Relaxed surfaces of N9Hf8Sc2Sn2 (R-3m)

Miller indices refer to the conventional cell with roughly a = 3.2 Å, c = 93.3 Å. A slab's termination, or an adsorbate's site, needn't be the most stable one. Unless it was free, the lattice is the bulk crystal's, which may come from another functional.

A (0001) slab (8 Hf, 9 N, 2 Sc and 2 Sn atoms), relaxed in r2SCAN:
21
Lattice="3.1925 0 0 -1.5963 2.7648 0 0 0 43.3871" pbc="T T F"
Sn 0 0 7.347
Hf 1.596 0.922 9.915
N 0 1.843 11.15
Sc 0 0 12.418
N 1.596 0.922 13.814
Hf 0 1.843 15.073
N 0 0 16.315
Hf 1.596 0.922 17.711
N 0 0 19.11
Hf 0 1.843 20.384
N 1.596 0.922 21.694
Hf 0 0 23.003
N 0 1.843 24.277
Hf 1.596 0.922 25.676
N 0 1.843 27.072
Hf 0 0 28.314
N 1.596 0.922 29.573
Sc 0 1.843 30.969
N 0 0 32.237
Hf 1.596 0.922 33.472
Sn 0 1.843 36.04

A (0001) slab (8 Hf, 9 N, 2 Sc and 2 Sn atoms), relaxed in RPBE:
21
Lattice="3.2278 0 0 -1.6139 2.7954 0 0 0 43.7841" pbc="T T F"
Sn 0 0 7.38
Hf 1.614 0.932 9.997
N 0 1.864 11.234
Sc 0 0 12.524
N 1.614 0.932 13.933
Hf 0 1.864 15.201
N 0 0 16.47
Hf 1.614 0.932 17.871
N 0 0 19.278
Hf 0 1.864 20.569
N 1.614 0.932 21.892
Hf 0 0 23.215
N 0 1.864 24.506
Hf 1.614 0.932 25.913
N 0 1.864 27.314
Hf 0 0 28.583
N 1.614 0.932 29.851
Sc 0 1.864 31.26
N 0 0 32.55
Hf 1.614 0.932 33.787
Sn 0 1.864 36.404

A (0001) slab with O added as an adsorbate (32 Hf, 36 N, 1 O, 8 Sc and 8 Sn atoms), relaxed in RPBE with the first 44 atoms held:
85
Lattice="6.4557 0 0 -3.2278 5.5908 0 0 0 43.7841" pbc="T T F"
Sn 0 0 6.13
Sn 3.228 0 6.13
Sn -1.614 2.795 6.13
Sn 1.614 2.795 6.13
Hf 1.614 0.932 8.747
Hf 4.842 0.932 8.747
Hf 0 3.727 8.747
Hf 3.228 3.727 8.747
N 0 1.864 9.984
N 3.228 1.864 9.984
N -1.614 4.659 9.984
N 1.614 4.659 9.984
Sc 0 0 11.274
Sc 3.228 0 11.274
Sc -1.614 2.795 11.274
Sc 1.614 2.795 11.274
N 1.614 0.932 12.683
N 4.842 0.932 12.683
N 0 3.727 12.683
N 3.228 3.727 12.683
Hf 0 1.864 13.951
Hf 3.228 1.864 13.951
Hf -1.614 4.659 13.951
Hf 1.614 4.659 13.951
N 0 0 15.22
N 3.228 0 15.22
N -1.614 2.795 15.22
N 1.614 2.795 15.22
Hf 1.614 0.932 16.621
Hf 4.842 0.932 16.621
Hf 0 3.727 16.621
Hf 3.228 3.727 16.621
N 0 0 18.028
N 3.228 0 18.028
N -1.614 2.795 18.028
N 1.614 2.795 18.028
Hf 0 1.864 19.319
Hf 3.228 1.864 19.319
Hf -1.614 4.659 19.319
Hf 1.614 4.659 19.319
N 1.614 0.932 20.642
N 4.842 0.932 20.642
N 0 3.727 20.642
N 3.228 3.727 20.642
Hf 0 0 21.967
Hf 3.228 0 21.966
Hf -1.614 2.795 21.966
Hf 1.614 2.795 21.966
N 0 1.864 23.258
N 3.228 1.864 23.258
N -1.614 4.659 23.258
N 1.614 4.659 23.258
Hf 1.614 0.932 24.67
Hf 4.841 0.932 24.669
Hf 0 3.727 24.669
Hf 3.228 3.727 24.669
N 0.001 1.865 26.063
N 3.228 1.864 26.063
N -1.613 4.659 26.063
N 1.614 4.659 26.063
Hf 0 0 27.327
Hf 3.229 0 27.331
Hf -1.614 2.795 27.329
Hf 1.615 2.796 27.331
N 1.612 0.931 28.603
N 4.843 0.931 28.603
N 0.001 3.727 28.602
N 3.228 3.729 28.603
Sc 0 1.864 30.004
Sc 3.228 1.864 30.018
Sc -1.614 4.659 30.004
Sc 1.616 4.66 30.017
N -1.61 2.798 31.276
N 1.612 2.793 31.3
N -0.003 5.59 31.3
N 3.226 5.59 31.293
Hf 1.594 0.921 32.544
Hf -0.012 3.72 32.532
Hf 4.847 0.952 32.55
Hf 3.248 3.721 32.55
Sn 1.53 4.611 34.92
Sn 3.195 1.845 35.042
Sn -0.047 1.82 35.309
Sn -1.676 4.64 35.309
O 2.858 5.378 36.28

A (0001) slab with O added as an adsorbate (32 Hf, 36 N, 1 O, 8 Sc and 8 Sn atoms), relaxed in RPBE with the first 44 atoms held:
85
Lattice="6.4557 0 0 -3.2278 5.5908 0 0 0 43.7841" pbc="T T F"
Sn 0 0 6.13
Sn 3.228 0 6.13
Sn -1.614 2.795 6.13
Sn 1.614 2.795 6.13
Hf 1.614 0.932 8.747
Hf 4.842 0.932 8.747
Hf 0 3.727 8.747
Hf 3.228 3.727 8.747
N 0 1.864 9.984
N 3.228 1.864 9.984
N -1.614 4.659 9.984
N 1.614 4.659 9.984
Sc 0 0 11.274
Sc 3.228 0 11.274
Sc -1.614 2.795 11.274
Sc 1.614 2.795 11.274
N 1.614 0.932 12.683
N 4.842 0.932 12.683
N 0 3.727 12.683
N 3.228 3.727 12.683
Hf 0 1.864 13.951
Hf 3.228 1.864 13.951
Hf -1.614 4.659 13.951
Hf 1.614 4.659 13.951
N 0 0 15.22
N 3.228 0 15.22
N -1.614 2.795 15.22
N 1.614 2.795 15.22
Hf 1.614 0.932 16.621
Hf 4.842 0.932 16.621
Hf 0 3.727 16.621
Hf 3.228 3.727 16.621
N 0 0 18.028
N 3.228 0 18.028
N -1.614 2.795 18.028
N 1.614 2.795 18.028
Hf 0 1.864 19.319
Hf 3.228 1.864 19.319
Hf -1.614 4.659 19.319
Hf 1.614 4.659 19.319
N 1.614 0.932 20.642
N 4.842 0.932 20.642
N 0 3.727 20.642
N 3.228 3.727 20.642
Hf 0 0 21.965
Hf 3.228 0 21.965
Hf -1.614 2.795 21.964
Hf 1.614 2.795 21.966
N 0 1.863 23.258
N 3.228 1.863 23.258
N -1.614 4.659 23.259
N 1.614 4.658 23.259
Hf 1.614 0.93 24.67
Hf 4.842 0.93 24.671
Hf -0.001 3.726 24.67
Hf 3.228 3.726 24.67
N 0.001 1.862 26.064
N 3.227 1.862 26.064
N -1.614 4.658 26.064
N 1.614 4.658 26.064
Hf 1.614 2.794 27.325
Hf 4.842 2.794 27.329
Hf -3.227 5.589 27.33
Hf 0 5.589 27.33
N 1.614 0.932 28.605
N 4.842 0.93 28.603
N 0.001 3.725 28.605
N 3.227 3.725 28.605
Sc -0.002 1.863 30.012
Sc 3.23 1.863 30.012
Sc -1.614 4.654 30.017
Sc 1.614 4.657 30.012
N 0 0.003 31.283
N 3.228 0.003 31.283
N 1.614 2.789 31.313
N 4.842 2.791 31.286
Hf 4.842 0.922 32.532
Hf 1.614 0.903 32.558
Hf -0.002 3.739 32.561
Hf 3.23 3.739 32.561
Sn -0.085 2 34.986
Sn 3.313 2 34.986
Sn 1.614 4.744 35.115
Sn -1.614 4.611 35.64
O 1.614 1.279 36.037

A (0001) slab (32 Hf, 36 N, 8 Sc and 8 Sn atoms), relaxed in RPBE with the first 44 atoms held:
84
Lattice="6.4557 0 0 -3.2278 5.5908 0 0 0 43.7841" pbc="T T F"
Sn 0 0 6.13
Sn 3.228 0 6.13
Sn -1.614 2.795 6.13
Sn 1.614 2.795 6.13
Hf 1.614 0.932 8.747
Hf 4.842 0.932 8.747
Hf 0 3.727 8.747
Hf 3.228 3.727 8.747
N 0 1.864 9.984
N 3.228 1.864 9.984
N -1.614 4.659 9.984
N 1.614 4.659 9.984
Sc 0 0 11.274
Sc 3.228 0 11.274
Sc -1.614 2.795 11.274
Sc 1.614 2.795 11.274
N 1.614 0.932 12.683
N 4.842 0.932 12.683
N 0 3.727 12.683
N 3.228 3.727 12.683
Hf 0 1.864 13.951
Hf 3.228 1.864 13.951
Hf -1.614 4.659 13.951
Hf 1.614 4.659 13.951
N 0 0 15.22
N 3.228 0 15.22
N -1.614 2.795 15.22
N 1.614 2.795 15.22
Hf 1.614 0.932 16.621
Hf 4.842 0.932 16.621
Hf 0 3.727 16.621
Hf 3.228 3.727 16.621
N 0 0 18.028
N 3.228 0 18.028
N -1.614 2.795 18.028
N 1.614 2.795 18.028
Hf 0 1.864 19.319
Hf 3.228 1.864 19.319
Hf -1.614 4.659 19.319
Hf 1.614 4.659 19.319
N 1.614 0.932 20.642
N 4.842 0.932 20.642
N 0 3.727 20.642
N 3.228 3.727 20.642
Hf 0 0 21.968
Hf 3.228 0 21.968
Hf -1.614 2.796 21.968
Hf 1.614 2.795 21.969
N 0 1.863 23.256
N 3.228 1.863 23.256
N -1.614 4.659 23.257
N 1.614 4.659 23.256
Hf 1.614 0.931 24.669
Hf 4.842 0.931 24.669
Hf 0 3.727 24.669
Hf 3.228 3.727 24.669
N 0 1.863 26.063
N 3.228 1.863 26.063
N -1.614 4.659 26.062
N 1.614 4.659 26.063
Hf -1.614 2.796 27.333
Hf 1.614 2.795 27.332
Hf -3.228 5.59 27.333
Hf 0 5.59 27.333
N 1.614 0.932 28.602
N 4.842 0.932 28.601
N 0 3.727 28.602
N 3.228 3.727 28.602
Sc -0.001 1.864 30.006
Sc 3.229 1.864 30.006
Sc -1.614 4.656 30.005
Sc 1.614 4.658 30.006
N -1.614 2.794 31.297
N 1.614 2.794 31.297
N 0.002 5.59 31.298
N 3.226 5.59 31.298
Hf 1.614 0.932 32.534
Hf 4.842 0.932 32.54
Hf 0.001 3.726 32.535
Hf 3.227 3.726 32.535
Sn 0.005 1.864 35.14
Sn 3.222 1.864 35.14
Sn -1.614 4.652 35.121
Sn 1.614 4.661 35.13
